Relaxed crystal structures

Cs2AgTaS4 (F222), relaxed in r2SCAN+rVV10:
{"group": "F222", "cell": {"a": 5.936, "b": 13.993, "c": 24.311}, "sites": [["Cs", "8g", 0, 0, 0.3205], ["Cs", "8h", 0.25, 0.25, 0.4255], ["Ag", "4a", 0, 0, 0], ["Ta", "4b", 0, 0, 0.5], ["Ag", "4c", 0.25, 0.25, 0.25], ["Ta", "4d", 0.25, 0.25, 0.75], ["S", "16k", 0.7841, 0.597, 0.9455], ["S", "16k", 0.0328, 0.1531, 0.8044]]}

Fr2AgTaS4 (C2), relaxed in r2SCAN+rVV10:
{"group": "C2", "cell": {"a": 7.721, "b": 12.341, "c": 5.957, "beta": 112.58}, "sites": [["Fr", "2a", 0, 0.358, 0], ["Fr", "2b", 0, 0.6492, 0.5], ["Ag", "2b", 0, 0.0023, 0.5], ["Ta", "2a", 0, -0.0037, 0], ["S", "4c", 0.1904, 0.1053, 0.8829], ["S", "4c", 0.1896, 0.891, 0.3154]]}

Cs2AuTaS4 (C2), relaxed in r2SCAN+rVV10:
{"group": "C2", "cell": {"a": 7.623, "b": 12.097, "c": 5.832, "beta": 112.66}, "sites": [["Cs", "2a", 0, 0.359, 0], ["Cs", "2b", 0, 0.647, 0.5], ["Au", "2b", 0, -0.0017, 0.5], ["Ta", "2a", 0, -0.0045, 0], ["S", "4c", 0.1935, 0.1071, 0.881], ["S", "4c", 0.1951, 0.8872, 0.3209]]}

Na2AgTaS4 (I-42m), relaxed in r2SCAN+rVV10:
{"group": "I-42m", "cell": {"a": 5.757, "c": 12.405}, "sites": [["Na", "4d", 0, 0.5, 0.25], ["Ag", "2a", 0, 0, 0], ["Ta", "2b", 0, 0, 0.5], ["S", "8i", 0.2715, 0.2715, 0.1061]]}
